Relaxed structures: amorphous Zn59In17Sn12W12 oxide

A learned potential made each cell by melting and quenching, and DFT then relaxed it at 0 K.

A cell of the glass, with its volume free (In6O58Sn5W5Zn24), relaxed in r2SCAN+rVV10:
98
Lattice="10.7811 0 0 0 10.7811 0 0 0 10.7811" pbc="T T T"
O 0.721 8.06 0.044
O 5.744 0.129 0.301
O 9.015 5.499 0.316
O 2.785 6.023 0.293
O 6.479 4.637 0.984
Zn 7.489 8.386 0.992
O 3.449 8.592 0.959
In 7.886 0.624 1.085
O 1.334 0.975 1.245
O 9.401 2.863 1.184
O 4.049 1.953 1.401
O 9.851 10.603 1.432
Zn 1.847 7.375 1.468
O 5.068 6.689 1.944
Zn 9.355 6.179 2.158
O 7.209 9.725 2.338
O 7.104 1.918 2.405
W 6.503 5.527 2.489
O 7.603 7.115 2.464
O 2.529 4.322 2.611
O 0.397 6.445 2.64
W 0.41 0.406 2.704
In 4.389 8.78 2.775
Zn 5.492 1.229 2.998
Zn 3.026 2.527 2.998
Zn 8.689 2.859 3.138
O 8.149 4.876 3.21
Zn 3.601 5.754 3.19
O 1.05 9.603 3.24
Zn 0.856 4.633 3.349
O 9.739 1.07 3.642
O 2.905 7.529 3.642
O 4.327 10.624 3.59
O 9.371 8.486 3.715
O 1.545 1.507 3.82
O 5.421 4.883 3.807
W 7.621 8.858 4.014
O 5.883 8.209 4.164
O 10.398 3.629 4.261
In 0.617 7.749 4.281
O 4.46 2.326 4.368
O 7.531 10.417 4.967
O 7.773 3.009 5.08
Zn 5.88 3.409 5.08
Zn 8.912 4.531 5.245
In 3.747 0.639 5.446
Zn 8.615 1.276 5.426
Zn 0.569 2.319 5.46
O 1.798 6.266 5.534
O 7.83 7.756 5.613
Zn 3.25 7.664 5.672
O 9.866 5.957 6.008
O 0.146 8.601 6.11
O 4.719 6.589 6.322
O 2.997 9.476 6.365
O 10.256 0.857 6.489
O 2.132 1.389 6.597
Zn 6.355 7.418 6.831
Zn 6.742 10.414 6.807
O 5.445 3.778 6.942
In 1.096 10.295 6.853
O 5.051 0.629 7.045
Sn 0.812 5.422 7.012
Sn 9.336 7.662 7.017
O 0.424 3.514 7.082
O 7.749 1.296 7.36
Sn 4.388 5.233 7.681
O 8.771 9.461 7.708
Zn 6.082 2.176 7.808
O 6.002 9.012 7.886
Zn 2.015 2.741 8.005
O 2.519 4.805 8.071
O 7.833 6.722 8.078
Zn 4.178 9.694 8.093
Sn 9.354 0.579 8.331
O 0.16 6.884 8.321
O 3.518 7.869 8.831
O 0.432 10.408 8.952
Zn 1.718 7.88 9.236
Zn 7.449 8.961 9.204
O 8.226 3.852 9.328
O 10.301 2.071 9.458
O 5.152 5.535 9.458
O 3.396 0.091 9.597
O 5.413 2.412 9.606
In 7.238 5.718 9.832
O 8.273 0.048 9.938
O 2.603 2.533 9.852
Zn 1.458 0.898 10.104
O 0.416 4.555 10.209
Zn 10.185 6.744 10.205
W 9.688 3.568 10.352
O 8.846 8.217 10.441
O 6.296 7.652 10.46
W 4.462 1.255 10.561
Zn 2.402 4.281 10.568
Sn 4.357 7.179 10.595
Zn 10.24 9.554 10.659

A cell of the glass, with its volume free (In8O61Sn5W5Zn24), relaxed in r2SCAN+rVV10:
103
Lattice="10.7627 0 0 0 10.7627 0 0 0 10.7627" pbc="T T T"
O 7.673 8.906 0.014
O 4.644 1.318 0.093
O 1.135 8.509 0.228
W 2.98 8.96 0.172
Zn 10.284 1.473 0.283
Zn 2.72 5.857 0.357
Zn 7.554 2.877 0.595
O 3.597 4.142 0.834
O 4.428 9.614 1.076
O 9.674 10.488 1.093
O 1.097 2.117 1.25
O 5.745 6.924 1.273
Zn 6.204 8.812 1.306
Zn 10.685 3.991 1.389
O 2.977 7.378 1.528
Zn 5.515 0.996 1.788
O 7.895 5.34 1.838
Zn 0.157 9.089 1.839
O 10.15 7.125 1.887
O 6.21 2.887 2.079
O 2.057 9.812 2.346
Zn 4.397 3.564 2.449
O 6.785 10.393 2.435
O 8.703 2.071 2.532
Sn 1.966 1.109 2.784
Sn 8.823 0.117 2.938
O 3.921 1.652 2.882
W 9.067 6.191 2.943
O 10.05 4.545 3.059
In 5.864 6.306 3.228
O 7.749 7.567 3.351
Sn 2.963 8.15 3.373
O 0.032 0.967 3.608
O 1.789 3.515 3.566
O 10.04 9.329 3.613
O 4.918 8.128 3.744
In 7.461 3.134 3.804
O 2.065 6.401 3.938
Zn 10.469 2.83 3.975
O 4.272 4.871 3.982
Zn 6.061 9.66 4.134
O 7.064 5.079 4.427
O 2.274 0.815 4.728
W 2.245 4.775 4.813
O 9.543 6.371 4.764
O 7.914 10.426 4.863
In 8.788 8.404 5.106
O 2.461 8.936 5.149
In 4.077 1.663 5.174
O 5.994 2.45 5.176
In 0.661 10.309 5.217
O 9.135 2.981 5.354
Zn 5.429 4.359 5.516
O 5.188 10.594 5.583
O 0.677 4.698 5.657
Zn 9.455 4.838 5.937
O 3.093 3.462 5.975
Zn 6.879 0.827 6.196
O 10.587 8.631 6.227
O 2.714 6.074 6.534
Zn 1.508 7.618 6.534
Sn 3.728 9.694 6.795
O 0.424 0.834 6.872
O 7.994 7.726 6.905
O 4.93 8.116 6.862
O 3.339 0.911 7.16
Zn 1.849 2.219 7.249
O 5.743 4.948 7.251
In 9.611 2.065 7.376
Zn 7.312 6.058 7.505
O 7.628 1.879 7.558
O 8.662 4.618 7.749
O 2.047 9.117 7.715
Zn 9.724 7.796 7.817
Zn 1.764 5.05 7.949
In 4.371 6.469 7.994
Zn 6.426 8.685 8.014
O 0.395 3.485 8.079
Zn 6.792 3.449 8.184
O 7.628 10.134 8.296
O 0.273 6.362 8.372
O 5.04 2.499 8.558
Zn 0.734 10.276 8.593
O 4.863 10.309 8.576
O 6.259 6.975 8.971
W 4.069 1.104 9.185
O 2.477 2.149 9.184
O 3.286 5.185 9.221
O 9.99 0.758 9.278
Sn 10.045 4.725 9.3
O 9.942 9.05 9.28
O 3.616 7.888 9.706
W 8.446 10.291 9.879
Zn 4.719 3.998 9.983
O 2.562 10.511 10.011
O 6.64 4.158 10.085
O 9.046 6.254 10.106
Zn 10.517 7.431 10.334
O 7.629 0.977 10.594
Zn 2.124 3.199 10.714
O 9.448 3.316 10.72
O 0.92 4.873 10.742
In 7.08 6.156 10.698

A cell of the glass, with its volume free (In8O59Sn4W5Zn24), relaxed in r2SCAN+rVV10:
100
Lattice="10.9195 0 0 0 10.9195 0 0 0 10.9195" pbc="T T T"
O 7.655 1.687 0.041
Zn 8.368 10.719 0.219
O 7.896 4.512 0.417
In 7.374 6.6 0.404
O 5.162 0.021 0.841
O 5.592 2.869 0.947
In 10.63 8.56 0.93
Zn 4.212 4.263 1.125
O 6.755 8.556 1.057
O 5.361 5.896 1.202
O 9.217 6.982 1.226
Zn 10.745 2.376 1.425
Zn 3.328 8.067 1.665
O 1.613 8.885 1.855
In 6.463 1.3 2.01
O 7.918 10.696 2.175
O 8.869 2.591 2.328
O 1.007 3.834 2.262
O 0.226 0.813 2.423
Zn 1.699 10.684 2.556
Sn 6.544 9.26 2.888
O 3.553 4.285 2.979
Zn 5.02 6.369 3.039
O 10.127 8.892 3.04
O 4.752 8.377 3.124
O 0.426 6.239 3.234
O 2.847 6.688 3.238
Zn 9.668 10.797 3.208
In 9.278 6.895 3.281
W 1.796 4.975 3.371
O 8.039 5.085 3.417
Zn 0.955 8.151 3.625
O 6.516 2.681 3.701
O 5.837 0.041 3.788
W 8.369 3.404 3.829
O 7.523 7.917 3.923
O 2.779 10.204 4.088
Zn 4.116 0.545 4.503
O 10.011 3.53 4.611
Zn 3.365 8.287 4.557
O 8.919 0.767 4.743
In 4.915 3.736 4.761
O 5.413 5.716 4.775
O 3.621 2.23 5.038
Zn 7.058 0.927 5.133
O 1.619 4.504 5.114
O 9.628 6.553 5.387
O 1.128 8.589 5.499
Zn 1.46 10.476 5.639
O 0.741 1.299 5.666
Zn 7.706 7.133 5.659
O 7.884 2.876 5.769
Zn 10.613 4.974 6.032
Sn 9.828 1.877 6.163
Zn 2.097 2.565 6.184
O 3.78 7.845 6.381
Zn 10.521 7.98 6.434
O 6.015 0.483 6.624
In 5.27 6.327 6.825
O 6.462 8.252 6.766
O 5.254 4.033 6.925
O 3.085 10.726 6.894
In 4.993 9.624 6.958
Zn 7.332 4.081 7.172
O 7.339 5.941 7.155
O 10.329 3.484 7.278
O 0.608 6.391 7.593
Zn 2.445 7.182 7.662
O 9.419 8.591 7.801
O 9.066 0.964 7.856
O 2.484 2.882 8.024
O 0.764 0.033 8.15
Zn 7.78 7.708 8.294
In 6.987 0.947 8.386
O 3.777 5.866 8.423
Sn 4.167 3.747 8.627
W 2.415 10.459 8.637
Zn 9.903 10.222 8.672
O 7.842 3.159 8.825
O 2.116 8.727 8.826
O 4.495 10.107 8.919
Zn 9.814 2.73 9.036
O 5.441 2.134 9.241
W 10.79 6.149 9.305
O 9.019 6.254 9.409
O 6.375 7.483 9.636
O 7.206 10.201 9.596
Zn 1.584 2.676 9.839
O 0.38 4.556 9.788
O 5.701 4.623 9.774
O 2.573 0.589 10.137
Zn 4.672 6.466 10.135
O 10.818 2.092 10.471
W 6.904 3.332 10.478
O 3.299 3.402 10.532
O 0.651 7.232 10.46
Sn 5.575 9.329 10.472
O 9.993 9.989 10.585
Zn 4.267 1.41 10.689
O 4.003 8.126 10.86

A cell of the glass, with its volume free (In6O58Sn5W5Zn24), relaxed in r2SCAN+rVV10:
98
Lattice="10.6148 0 0 0 10.6148 0 0 0 10.6148" pbc="T T T"
In 1.484 8.254 0.018
O 1.989 3.56 0.242
O 0.697 6.211 0.413
Zn 9.596 10.53 0.351
Zn 6.35 1.554 0.588
O 7.949 6.942 0.578
O 8.97 4.012 0.73
Sn 1.556 1.704 0.772
O 5.403 7.949 0.938
Zn 4.373 9.686 0.872
In 3.927 3.939 1.186
O 10.568 8.982 1.234
O 5.746 5.031 1.431
O 8.011 9.844 1.491
O 2.857 8.474 1.558
O 10.582 1.097 1.818
Zn 3.86 6.776 1.761
Zn 7.327 4.103 1.903
O 5.203 0.486 1.989
O 7.538 2.105 2.101
Zn 9.42 2.608 2.155
Zn 0.822 5.455 2.18
In 8.848 7.975 2.154
O 2.868 2.317 2.295
O 2.775 5.229 2.644
Zn 7.04 0.351 2.796
Zn 0.334 10.162 2.91
O 0.184 3.762 2.97
Zn 3.817 0.869 3.251
O 9.956 6.447 3.293
O 7.171 7.549 3.434
Zn 2.802 8.748 3.523
Zn 1.968 3.386 3.65
O 4.455 7.095 3.711
O 2.014 10.545 3.712
O 7.728 4.308 3.891
O 9.889 8.916 3.963
Zn 9.597 4.561 4.299
O 4.464 9.549 4.298
O 1.635 7.434 4.355
W 5.8 8.176 4.385
O 6.812 9.925 4.43
O 9.351 0.964 4.499
O 5.073 4.485 4.63
Zn 3.366 5.695 4.663
W 10.536 7.36 4.961
O 3.838 1.579 5.221
O 6.723 2.088 5.195
Zn 8.487 9.61 5.197
W 6.574 3.863 5.32
O 2.44 4.057 5.349
Zn 5.485 0.516 5.529
Zn 2.386 0.284 5.577
O 10.439 3.218 5.647
O 10.484 5.709 5.718
O 6.023 7.584 6.043
O 8.896 7.811 6.05
W 9.876 1.568 6.092
O 7.591 4.85 6.466
O 3.297 6.719 6.518
O 0.7 8.21 6.564
O 0.876 0.932 6.657
Sn 3.511 3.014 6.721
O 2.974 9.478 6.652
O 9.137 10.345 6.879
Zn 0.646 4.465 7.004
O 5.414 3.491 7.108
O 6.011 10.433 7.197
O 8.726 2.172 7.353
In 7.422 6.647 7.467
W 2.517 7.958 7.5
O 2.383 4.216 7.906
O 3.167 1.476 7.971
Sn 9.841 8.776 7.961
In 7.542 0.572 8.283
Zn 5.175 9.211 8.376
O 9.211 7.007 8.519
Zn 1.524 0.613 8.606
O 1.461 6.842 8.662
Zn 6.221 3.467 8.923
O 10.51 4.401 8.903
O 6.342 7.741 8.935
O 0.967 9.341 8.855
O 3.542 8.355 8.978
O 7.031 5.191 9.21
O 8.643 9.729 9.388
Zn 4.221 1.171 9.52
Zn 9.41 2.849 9.617
Sn 1.842 5.098 9.609
O 7.549 2.117 9.652
O 0.151 1.396 9.853
O 5.676 10.468 9.958
In 9.274 5.7 10.139
O 4.965 2.772 10.355
O 3.707 5.721 10.467
Sn 5.973 6.361 10.481
O 2.728 0.314 10.59
Zn 7.075 8.984 10.559

A cell of the glass, with its volume free (In8O58Sn5W4Zn24), relaxed in r2SCAN+rVV10:
99
Lattice="10.6695 0 0 0 10.6695 0 0 0 10.6695" pbc="T T T"
O 5.597 10.335 0.135
O 7.491 7.892 0.16
Zn 8.517 3.008 0.542
O 7.296 4.487 0.497
Sn 1.099 10.228 0.495
Zn 0.585 2.839 0.635
O 2.976 0.291 0.69
O 9.411 6.368 0.875
In 3.279 6.982 0.924
In 6.213 1.238 1.46
O 0.447 1.151 1.557
Zn 0.445 5.961 1.595
O 0.085 8.976 1.616
Zn 8.957 8.115 1.759
O 4.626 8.26 1.761
O 8.199 1.684 1.868
Zn 2.761 3.805 1.944
Zn 7.987 5.589 1.92
Zn 3.84 9.967 2.139
O 0.782 4.124 2.201
O 3.852 5.336 2.309
O 7.735 9.385 2.493
O 1.808 7.028 2.607
O 3.081 2.165 2.819
O 5.931 3.002 2.921
O 5.354 0.18 2.999
Zn 5.583 4.896 3.135
Zn 8.778 0.131 3.194
O 6.776 6.435 3.203
In 6.075 8.46 3.323
In 1.439 1.06 3.416
O 8.666 4.464 3.376
O 9.788 7.199 3.459
Zn 7.756 2.806 3.62
Sn 0.666 8.484 3.562
O 2.419 9.801 3.598
In 10.509 4.251 4.119
O 10.505 10.312 4.096
In 4.616 1.848 4.166
In 3.056 6.191 4.168
O 4.306 7.909 4.508
O 8.372 1.367 4.741
Zn 8.253 6.528 4.667
O 0.56 2.384 4.75
O 4.489 4.774 4.988
O 1.799 7.74 5.204
O 1.501 4.958 5.273
O 4.459 10.521 5.328
O 7.355 8.372 5.483
W 3.225 9.221 5.537
Zn 10.135 0.923 5.706
O 3.099 1.929 5.692
O 7.19 5.015 5.722
O 5.777 2.561 5.816
O 9.696 6.813 6.124
O 9.558 3.889 6.234
Zn 7.328 1.302 6.302
Sn 1.769 3.2 6.365
W 5.688 4.475 6.425
O 1.851 10.072 6.36
Zn 0.871 6.469 6.554
Zn 6.007 9.179 6.654
O 9.316 10.302 6.945
Sn 8.887 8.382 6.976
Zn 4.384 1.32 7.05
O 4.085 8.654 7.052
O 0.438 1.988 7.353
O 5.268 5.938 7.368
O 6.085 0.357 7.478
O 3.172 3.781 7.71
Zn 1.57 0.481 7.956
O 8.391 2.099 7.995
W 9.556 3.634 7.996
O 2.177 6.623 8.021
O 6.024 3.521 8.089
O 0.587 4.498 8.101
O 7.215 8.493 8.156
Zn 4.084 7.109 8.281
O 3.38 0.731 8.63
O 8.519 4.98 8.559
Zn 9.373 0.452 8.729
O 9.867 7.833 8.729
Zn 6.571 1.601 8.93
Sn 2.311 4.851 9.185
Zn 0.992 7.626 9.321
O 0.402 10.633 9.394
O 5.027 8.352 9.475
Zn 8.926 6.474 9.727
Zn 3.772 9.833 9.762
O 7.818 10.64 9.767
O 9.917 3.026 9.935
In 5.72 4.417 9.921
W 6.696 9.132 9.862
O 4.104 5.68 9.952
Zn 3.544 1.845 10.241
O 5.471 2.331 10.44
O 2.259 8.651 10.366
O 2.399 3.347 10.611
O 1.503 6.067 10.591
